Relaxed surfaces of Ba2Ag14Cu3 (R-3m)

Miller indices refer to the conventional cell with roughly a = 9.6 Å, c = 14.0 Å. A slab's termination, or an adsorbate's site, needn't be the most stable one. Unless it was free, the lattice is the bulk crystal's, which may come from another functional.

A (10-11) slab (56 Ag, 8 Ba and 12 Cu atoms), relaxed in r2SCAN:
76
Lattice="7.2138 0 0 1.6791 14.3296 0 0 0 30.0515" pbc="T T F"
Cu 1.236 7.508 8.314
Ba 5.81 5.194 8.71
Ba 6.666 12.334 8.763
Ag 5.401 1.548 9.134
Ag 2.112 5.218 9.119
Ag 6.304 8.677 9.13
Ag 3.012 12.397 9.151
Ag 2.709 0.563 9.408
Ag 0.85 2.623 9.411
Ag 3.609 7.738 9.373
Ag 1.747 9.854 9.358
Ag 3.461 3.113 10.466
Ag 4.354 10.267 10.469
Ag 8.856 14.327 10.646
Ag 7.965 7.072 10.844
Ag 6.188 2.921 11.443
Ag 3.604 5.832 11.439
Ag 7.069 10.077 11.441
Cu 4.46 0.77 11.472
Cu 1.269 4.334 11.488
Cu 5.295 7.933 11.484
Cu 2.137 11.502 11.476
Ag 4.47 12.992 11.451
Ag 2.575 8.713 12.147
Ag 1.719 1.526 12.169
Ag 6.258 5.579 12.449
Ag 7.161 12.779 12.38
Ag 6.216 0.985 13.499
Ag 1.7 6.055 13.519
Ag 7.047 8.155 13.522
Ag 2.546 13.216 13.508
Ag 3.483 0.016 13.89
Ag 0.418 3.442 13.896
Ba 3.903 3.473 13.922
Ag 4.304 7.195 13.897
Ag 1.272 10.615 13.893
Ba 4.763 10.651 13.926
Cu 1.259 1.112 15.021
Cu 2.099 8.294 15.031
Ba 6.669 5.933 16.13
Ba 7.489 13.084 16.125
Ag 6.268 2.211 16.154
Ag 2.94 5.964 16.156
Ag 7.089 9.39 16.161
Ag 3.765 13.12 16.159
Ag 3.525 1.251 16.529
Ag 1.658 3.351 16.532
Ag 2.492 10.519 16.543
Ag 4.357 8.421 16.552
Ag 4.314 3.827 17.603
Ag 5.09 10.956 17.671
Ag 0.784 0.693 17.904
Ag 1.639 7.88 17.883
Cu 5.277 1.473 18.567
Ag 6.968 3.574 18.613
Cu 2.089 5.071 18.564
Ag 4.384 6.484 18.609
Cu 6.112 8.636 18.579
Ag 7.781 10.743 18.6
Cu 2.9 12.233 18.576
Ag 5.182 13.658 18.611
Ag 2.607 2.333 19.208
Ag 3.395 9.409 19.405
Ag 7.111 6.292 19.586
Ag 7.897 13.469 19.583
Ag 2.509 6.783 20.64
Ag 7.863 8.843 20.644
Ag 6.964 1.667 20.678
Ag 3.29 13.881 20.694
Ag 4.268 0.728 20.922
Ag 1.246 4.187 20.932
Ag 5.171 7.857 20.918
Ag 2.025 11.338 20.9
Ba 4.762 4.211 21.341
Ba 5.585 11.401 21.289
Cu 2.122 1.898 21.738

A (10-11) slab (28 Ag, 4 Ba and 6 Cu atoms), relaxed in r2SCAN with the first 13 atoms held:
38
Lattice="7.2138 0 0 -0.8396 7.1648 0 0 0 28.9476" pbc="T T F"
Ag 1.023 0.965 12.441
Ag 5.535 6.037 12.441
Ag 3.759 0.01 12.776
Ag 6.802 3.43 12.776
Ba 3.305 3.477 12.818
Cu 5.954 1.12 13.922
Ba 0.55 5.928 15.026
Ag 0.936 2.231 15.068
Ag 4.268 5.975 15.068
Ag 3.672 1.276 15.403
Ag 5.535 3.369 15.403
Ag 2.919 3.821 16.5
Ag 6.418 0.708 16.777
Ba 1.409 5.164 7.699
Ag 1.82 1.52 8.042
Ag 5.077 5.18 8.042
Ag 4.526 0.537 8.308
Ag 6.368 2.608 8.308
Ag 3.753 3.079 9.377
Ag -0.8 7.13 9.559
Cu 2.766 0.747 10.379
Ag 1.022 2.885 10.353
Cu 5.954 4.331 10.379
Ag 3.627 5.814 10.353
Ag 5.512 1.514 11.066
Ag 0.92 5.6 11.286
Cu 1.932 1.475 17.465
Ag 0.246 3.578 17.502
Cu 5.134 5.074 17.465
Ag 2.849 6.504 17.502
Ag 4.603 2.323 18.109
Ag 0.134 6.298 18.481
Ag 0.243 1.667 19.571
Ag 4.747 6.729 19.571
Ag 2.932 0.734 19.82
Ag 5.986 4.167 19.82
Ba 2.455 4.234 20.253
Cu 5.082 1.897 20.642

A (01-12) slab (56 Ag, 8 Ba and 12 Cu atoms), relaxed in r2SCAN:
76
Lattice="7.2138 0 0 0 19.1797 0 0 0 26.4476" pbc="T T F"
Ag 6.933 6.92 8.041
Ag 6.933 12.259 8.041
Cu 3.792 0 8.418
Ag 6.457 0 9.039
Ag 6.463 9.59 8.988
Ag 4.684 2.277 9.097
Ag 4.461 7.468 9.146
Ag 4.461 11.711 9.146
Ag 4.684 16.903 9.097
Ba 2.188 4.738 9.218
Ba 2.188 14.441 9.218
Ag 1.796 8.17 9.444
Ag 1.796 11.01 9.444
Ag 1.843 1.41 9.457
Ag 1.843 17.77 9.457
Ag 5.863 4.825 9.59
Ag 5.863 14.355 9.59
Cu 6.838 2.435 10.573
Cu 6.744 7.211 10.599
Cu 6.744 11.969 10.599
Cu 6.838 16.745 10.573
Ba 4.139 0 11.549
Ag 0.442 0 11.567
Ag 0.413 9.59 11.574
Ba 4.103 9.59 11.647
Ag 4.499 3.433 11.67
Ag 4.441 6.194 11.675
Ag 4.441 12.986 11.675
Ag 4.499 15.746 11.67
Ag 1.783 2.551 12.139
Ag 0.013 4.797 12.095
Ag 1.766 7.042 12.117
Ag 1.766 12.138 12.117
Ag 0.013 14.382 12.095
Ag 1.783 16.629 12.139
Ag 6.374 2.022 13.224
Cu 2.767 4.79 13.224
Ag 6.374 7.54 13.224
Ag 6.374 11.64 13.224
Cu 2.767 14.39 13.224
Ag 6.374 17.158 13.224
Ag 3.752 2.551 14.309
Ag 3.769 7.042 14.33
Ag 3.769 12.138 14.33
Ag 3.752 16.629 14.309
Ag 5.522 4.797 14.352
Ag 5.522 14.382 14.352
Ag 1.036 3.433 14.777
Ag 1.094 6.194 14.772
Ba 1.432 9.59 14.8
Ag 1.094 12.986 14.772
Ag 1.036 15.746 14.777
Ba 1.396 0 14.898
Ag 5.093 0 14.88
Ag 5.121 9.59 14.874
Cu 6.005 7.211 15.849
Cu 6.005 11.969 15.849
Cu 5.911 2.435 15.874
Cu 5.911 16.745 15.874
Ag 6.885 4.825 16.858
Ag 6.885 14.355 16.858
Ag 3.692 1.41 16.991
Ag 3.739 8.17 17.003
Ag 3.739 11.01 17.003
Ag 3.692 17.77 16.991
Ba 3.346 4.738 17.23
Ba 3.346 14.441 17.23
Ag 1.074 7.468 17.302
Ag 1.074 11.711 17.302
Ag 6.292 0 17.408
Ag 0.851 2.277 17.35
Ag 0.851 16.903 17.35
Ag 6.286 9.59 17.46
Cu 1.743 0 18.029
Ag 5.815 6.92 18.406
Ag 5.815 12.259 18.406

A (11-20) slab (42 Ag, 6 Ba and 9 Cu atoms), relaxed in r2SCAN with the first 19 atoms held:
57
Lattice="7.2138 0 0 1.6791 10.6476 0 0 0 28.7838" pbc="T T F"
Cu 3.607 0 12.695
Ag 0.884 1.058 12.695
Ag 6.786 3.611 12.695
Ba 3.069 3.674 12.695
Ag 2.107 7.036 12.695
Ba 5.824 6.973 12.695
Ag 8.009 9.589 12.695
Ag 5.351 1.556 14.096
Ag 3.542 9.092 14.096
Ag 0.84 5.324 14.688
Ag 2.616 1.07 14.984
Ag 6.277 9.578 14.984
Cu 0.42 2.662 15.092
Cu 1.259 7.986 15.092
Ag 5.438 4.254 15.201
Ag 3.455 6.394 15.201
Ag 0 0 15.497
Ag 2.702 3.768 16.089
Ag 6.191 6.879 16.089
Ba 4.97 1.77 7.731
Ba 3.923 8.877 7.731
Ag 1.243 1.73 7.993
Ag 7.65 8.917 7.993
Ag 7.109 4.299 8.091
Cu 4.446 5.324 8.087
Ag 1.784 6.349 8.091
Ag 2.645 3.803 9.186
Ag 6.248 6.845 9.186
Ag 0 0 9.835
Cu 7.628 2.661 10.338
Ag 5.385 4.216 10.274
Ag 3.508 6.432 10.274
Cu 1.265 7.986 10.338
Ag 2.652 1.083 10.364
Ag 6.241 9.565 10.364
Ag 0.84 5.324 10.76
Ag 5.355 1.519 11.258
Ag 3.538 9.129 11.258
Ag 7.165 4.267 17.438
Ag 1.728 6.38 17.438
Ba 4.992 1.628 17.503
Ag 1.293 1.7 17.46
Cu 4.446 5.324 17.476
Ag 7.6 8.948 17.46
Ba 3.901 9.019 17.503
Ag 2.771 3.666 19.014
Ag 6.122 6.982 19.014
Ag 0 0 19.591
Cu 7.525 2.661 19.691
Ag 5.442 4.302 19.736
Ag 3.451 6.346 19.736
Cu 1.368 7.987 19.691
Ag 2.568 1.001 19.985
Ag 0.84 5.324 20.041
Ag 6.325 9.647 19.985
Ag 5.203 1.715 20.698
Ag 3.69 8.933 20.698

A (0001) slab (42 Ag, 6 Ba and 9 Cu atoms), relaxed in r2SCAN with the first 19 atoms held:
57
Lattice="9.5899 0 0 -4.7949 8.3051 0 0 0 28.4572" pbc="T T F"
Ag 0 5.537 12.524
Ag 2.506 1.447 13.272
Ag 7.084 1.447 13.272
Ag 4.795 5.411 13.272
Cu 4.795 0 13.458
Cu -2.397 4.153 13.458
Cu 2.397 4.153 13.458
Ag 0 2.894 13.643
Ag -2.289 6.858 13.643
Ag 2.289 6.858 13.643
Ag 4.795 2.768 14.391
Ba 0 0 15.607
Ag 3.394 0.342 15.77
Ag 6.196 0.342 15.77
Ag 1.993 2.768 15.77
Ag 7.597 2.768 15.77
Ag 3.394 5.195 15.77
Ag 6.196 5.195 15.77
Ba 0 5.537 15.933
Ag 0 0 8.035
Ag -2.295 4.212 8.745
Ag 2.295 4.212 8.745
Ag 0 8.187 8.745
Cu 0 2.704 8.937
Cu -2.453 6.953 8.937
Cu 2.453 6.953 8.937
Ag 2.277 1.315 8.984
Ag 7.313 1.315 8.984
Ag 4.795 5.676 8.984
Ag 0 5.537 9.657
Ba 4.795 2.768 10.83
Ba 0 0 11.237
Ag -1.408 3.102 11.17
Ag 1.408 3.102 11.17
Ag -2.813 5.534 11.17
Ag 2.813 5.534 11.17
Ag -1.404 7.974 11.17
Ag 1.404 7.974 11.17
Ag 4.795 2.768 17.206
Ag 0 2.642 17.85
Ag -2.507 6.984 17.85
Ag 2.507 6.984 17.85
Cu 2.427 1.401 18.045
Cu 7.163 1.401 18.045
Cu 4.795 5.503 18.045
Ag 4.795 0.104 18.305
Ag 2.487 4.101 18.305
Ag 7.102 4.101 18.305
Ag 0 0 19.227
Ag 2.756 0.006 20.293
Ag 6.833 0.006 20.293
Ag 1.383 2.384 20.293
Ag 8.207 2.384 20.293
Ag 3.422 5.915 20.293
Ag 6.168 5.915 20.293
Ba 0 5.537 20.542
Ba 4.795 2.768 20.759

A (12-32) slab (56 Ag, 8 Ba and 12 Cu atoms), relaxed in r2SCAN with the first 30 atoms held:
76
Lattice="10.7792 0 0 1.1237 11.9475 0 0 0 27.1469" pbc="T T F"
Ag 1.124 6.499 11.503
Cu 3.819 6.174 11.744
Cu 9.208 6.174 11.744
Ag 6.513 5.85 11.986
Ag 2.37 1.884 12.339
Ba 10.621 9.565 12.288
Ag 4.625 3.663 12.384
Ag 10.439 0.971 12.6
Ag 10.72 3.828 12.606
Ag 5.049 0.797 12.729
Ag 5.267 8.216 12.821
Cu 7.075 10.224 13.174
Ag 7.76 0.284 13.527
Ag 7.978 7.703 13.62
Ag 2.307 4.672 13.743
Ag 2.588 7.529 13.749
Ag 8.402 4.837 13.965
Ag 10.657 6.616 14.01
Ba 3.53 10.882 14.06
Ag 6.513 2.65 14.363
Cu 3.819 2.326 14.604
Cu 9.208 2.326 14.604
Ag 1.124 2.001 14.845
Ba 5.231 5.717 15.148
Ag 8.883 9.982 15.198
Ag 11.138 11.761 15.244
Ag 6.173 9.07 15.459
Ag 6.454 11.926 15.466
Ag 11.562 8.896 15.589
Ag 10.657 4.367 15.681
Ag 0.935 0.35 8.23
Ag 1.356 3.195 8.181
Ag 6.903 3.409 8.165
Ba 2.445 6.655 8.23
Ag 9.495 2.378 8.294
Ag 7.32 0.551 8.4
Ag 6.586 10.079 8.752
Cu 3.822 10.02 9.017
Ba 4.099 1.414 9.139
Ag 1.146 9.684 9.115
Cu 9.258 9.982 9.19
Ag 7.742 5.888 9.413
Ag 10.075 7.555 9.572
Ag 10.404 4.715 9.815
Ag 5.089 4.851 9.758
Ag 5.262 7.725 9.775
Ag 9.526 0.128 10.041
Cu 0.508 2.148 10.381
Ag 2.41 4.148 10.618
Ag 2.607 11.552 10.844
Ag 7.693 8.448 10.896
Ag 7.934 11.373 10.941
Ag 2.982 8.667 11.138
Ba 7.769 2.816 11.184
Ag 5.255 10.513 11.177
Cu 1.714 6.36 16.024
Ag 3.514 8.367 16.355
Ag 7.993 3.632 16.512
Ag 2.534 3.805 16.52
Ag 7.772 0.659 16.811
Ag 2.954 0.948 16.808
Ag 5.13 2.823 16.894
Ba 8.951 7.103 17.121
Cu 4.939 10.463 17.306
Ag 2.258 10.725 17.256
Cu 10.354 10.338 17.391
Ag 7.627 10.126 17.704
Ag 3.516 6.021 18.043
Ag 5.703 7.868 17.995
Ag 1.341 8.102 18.175
Ba 10.691 1.721 18.252
Ag 0.744 5.266 18.267
Ag 5.315 0.536 18.368
Ag 6.195 5.068 18.36
Cu 7.096 2.51 18.602
Ag 8.943 4.395 19.021

A (01-11) slab (70 Ag, 10 Ba and 15 Cu atoms), relaxed in r2SCAN with the first 33 atoms held:
95
Lattice="9.5899 0 0 -4.7949 16.1688 0 0 0 27.2089" pbc="T T F"
Ag 0 6.274 11.692
Cu 0 1.686 12.171
Ag 4.795 6.852 12.183
Ag 0 12.688 12.159
Ag 4.795 13.266 12.651
Ag 1.401 3.845 13.065
Ag 8.189 3.845 13.065
Ag -2.506 11.627 13.21
Ag 2.506 11.627 13.21
Ba 4.795 3.53 13.275
Cu 2.397 6.364 13.359
Cu 7.192 6.364 13.359
Ba 0 9.199 13.442
Ag -1.993 14.449 13.359
Ag 1.993 14.449 13.359
Ag 2.289 1.102 13.508
Ag 7.301 1.102 13.508
Ag 3.394 8.883 13.652
Ag 6.196 8.883 13.652
Ag 4.795 15.632 14.067
Ag 0 5.877 14.534
Cu 4.795 11.043 14.546
Ag 4.795 0.04 14.558
Ag 4.795 6.454 15.026
Ag -3.394 13.202 15.441
Ag 3.394 13.202 15.441
Ag 2.506 4.815 15.585
Ag 7.084 4.815 15.585
Ag -1.993 7.637 15.734
Ag 1.993 7.637 15.734
Ba 0 12.887 15.65
Cu -2.397 15.721 15.734
Cu 2.397 15.721 15.734
Ag 0 10.599 8.208
Ba 0 1.039 8.284
Ba 4.795 6.408 8.294
Ag 3.366 1.316 8.403
Ag 6.224 1.316 8.403
Ag -2.245 9.019 8.564
Ag 2.245 9.019 8.564
Ag -2.567 11.989 8.559
Ag 2.567 11.989 8.559
Cu 2.354 3.813 8.806
Cu 7.236 3.813 8.806
Ag -2.229 14.81 8.848
Ag 2.229 14.81 8.848
Ag -1.386 6.302 8.925
Ag 1.386 6.302 8.925
Ag 0 13.103 9.372
Ag 4.795 13.647 9.678
Ag 4.795 3.334 9.754
Cu 0 8.431 9.936
Ag 0 3.967 10.074
Ba 4.795 10.349 10.718
Ag -1.425 10.647 10.744
Ag 1.425 10.647 10.744
Ag 2.228 2.26 10.871
Ag 7.362 2.26 10.871
Ag 2.879 5.129 10.99
Ag 6.711 5.129 10.99
Cu -2.417 13.183 10.977
Cu 2.417 13.183 10.977
Ag -2.336 7.899 11.148
Ag 2.336 7.899 11.148
Ba 0 16.059 11.085
Ag -3.422 15.694 11.264
Ag 3.422 15.694 11.264
Ag -2.514 10.5 15.848
Ag 2.514 10.5 15.848
Ba 0 2.398 15.865
Ag 3.379 2.064 16.007
Ag 6.211 2.064 16.007
Ag 4.795 8.894 16.353
Cu 4.795 4.266 16.859
Ag 0 9.357 16.978
Ag 4.795 15.253 16.989
Ag 0 15.85 17.417
Ag 3.384 6.343 17.826
Ag 6.205 6.343 17.826
Ag -2.296 14.153 17.877
Ag 2.296 14.153 17.877
Cu -2.522 8.945 17.955
Cu 2.522 8.945 17.955
Ag 2.095 0.785 18.186
Ag 7.495 0.785 18.186
Ag 2.433 3.666 18.188
Ag 7.157 3.666 18.188
Ag -1.444 11.396 18.331
Ag 1.444 11.396 18.331
Ag 4.795 2.195 18.548
Ba 0 6.292 18.478
Ba 4.795 11.774 18.487
Cu 0 13.513 18.775
Ag 0 2.562 19.042
Ag 4.795 8.366 19.096
